Relaxed structures from a DFT study of CH3C(N)N adsorbed on Al/Co-terminated CoAl(110)

They can include metastable forms and reference structures, such as a clean host or a free molecule. Learned potentials proposed many of the starting structures, and made any amorphous part.

A slab (Al32C2Co32H3N2), relaxed in rev-vdW-DF2 with the first 32 atoms held:
71
Lattice="9.8332 0 0 -3.2777 9.2708 0 0 0 22.5" pbc="T T F"
Al 0 0 6
Co 2.458 0 6
Al 4.917 0 6
Co 7.375 0 6
Co -0.819 2.318 6
Al 1.639 2.318 6
Co 4.097 2.318 6
Al 6.555 2.318 6
Al -1.639 4.635 6
Co 0.819 4.635 6
Al 3.278 4.635 6
Co 5.736 4.635 6
Co -2.458 6.953 6
Al 0 6.953 6
Co 2.458 6.953 6
Al 4.917 6.953 6
Co 0.819 1.159 8.007
Al 3.278 1.159 8.007
Co 5.736 1.159 8.007
Al 8.194 1.159 8.007
Al 0 3.477 8.007
Co 2.458 3.477 8.007
Al 4.917 3.477 8.007
Co 7.375 3.477 8.007
Co -0.819 5.794 8.007
Al 1.639 5.794 8.007
Co 4.097 5.794 8.007
Al 6.555 5.794 8.007
Al -1.639 8.112 8.007
Co 0.819 8.112 8.007
Al 3.278 8.112 8.007
Co 5.736 8.112 8.007
Al 4.922 0.014 10.002
Al 9.818 0.008 10.027
Al 1.636 2.314 9.991
Co 4.1 2.322 9.984
Al 6.562 2.32 10.008
Co 9.009 2.324 10.007
Al -1.637 4.638 10.02
Co 0.818 4.637 10.016
Al 3.28 4.638 10.008
Co 5.75 4.628 9.985
Al -0.006 6.931 9.984
Co -2.45 6.968 10.033
Co 2.45 6.968 10.05
Al 4.916 6.955 9.983
Co -0.818 9.241 10.037
Co 4.084 9.269 10.014
Co 0.81 1.222 11.929
Co 5.747 1.174 11.918
Co 2.459 3.443 11.918
Co 7.383 3.47 11.943
Co 4.196 5.774 11.89
Co 0.762 8.125 11.926
Co 5.658 8.071 11.929
Co -0.746 5.833 12
Al 3.261 1.182 12.076
Al 4.92 3.468 12.125
Al 6.594 5.787 12.12
Al 8.197 1.141 12.15
Al 0.002 3.508 12.16
Al 1.742 5.702 12.187
Al 3.256 8.078 12.308
Al -1.832 8.223 12.28
N -0.527 7.263 13.268
N 1.815 7.227 13.369
C 0.629 7.728 13.867
H 4.755 0.005 15.088
C 0.59 8.63 15.061
H -0.325 9.239 15.074
H 0.595 8.005 15.97

A slab (Al32C2Co32H3N2), relaxed in rev-vdW-DF2 with the first 32 atoms held:
71
Lattice="9.8332 0 0 -3.2777 9.2708 0 0 0 22.5" pbc="T T F"
Al 0 0 6
Co 2.458 0 6
Al 4.917 0 6
Co 7.375 0 6
Co -0.819 2.318 6
Al 1.639 2.318 6
Co 4.097 2.318 6
Al 6.555 2.318 6
Al -1.639 4.635 6
Co 0.819 4.635 6
Al 3.278 4.635 6
Co 5.736 4.635 6
Co -2.458 6.953 6
Al 0 6.953 6
Co 2.458 6.953 6
Al 4.917 6.953 6
Co 0.819 1.159 8.007
Al 3.278 1.159 8.007
Co 5.736 1.159 8.007
Al 8.194 1.159 8.007
Al 0 3.477 8.007
Co 2.458 3.477 8.007
Al 4.917 3.477 8.007
Co 7.375 3.477 8.007
Co -0.819 5.794 8.007
Al 1.639 5.794 8.007
Co 4.097 5.794 8.007
Al 6.555 5.794 8.007
Al -1.639 8.112 8.007
Co 0.819 8.112 8.007
Al 3.278 8.112 8.007
Co 5.736 8.112 8.007
Co 7.403 0.01 10.031
Co -0.813 2.313 10.016
Al 1.647 2.329 9.989
Co 4.089 2.318 10.008
Al 6.546 2.331 9.994
Co 0.819 4.606 10.031
Co 5.717 4.649 10.008
Al 8.179 4.64 9.994
Al 0.028 6.94 9.993
Co 2.493 6.929 10.007
Co -2.462 6.96 10.008
Al 1.661 9.249 9.993
Co -0.811 9.265 9.987
Al 6.548 9.259 9.989
Al 3.272 4.612 10.065
Al 4.937 6.967 10.065
Co 1.009 1.025 11.908
Co 5.762 1.128 11.903
Co 7.32 3.515 11.908
Co -0.782 5.78 11.903
Co 0.924 8.038 11.925
Co 4.121 5.777 11.985
Al 3.426 1.025 12.098
Co 2.434 3.248 12.101
Al 4.9 3.434 12.148
Al 1.666 5.725 12.127
Al 6.59 5.824 12.148
Al -1.463 8.017 12.098
Al 3.352 8.11 12.127
Co 5.944 8.211 12.101
Al 8.091 1.273 12.153
Al -0.143 3.536 12.153
N 9.453 0.564 13.242
N 0.98 2.488 13.242
C 0.688 1.252 13.821
C 1.379 0.763 15.054
H 2.411 1.135 15.106
H -1.908 8.937 15.108
H 0.835 1.151 15.933
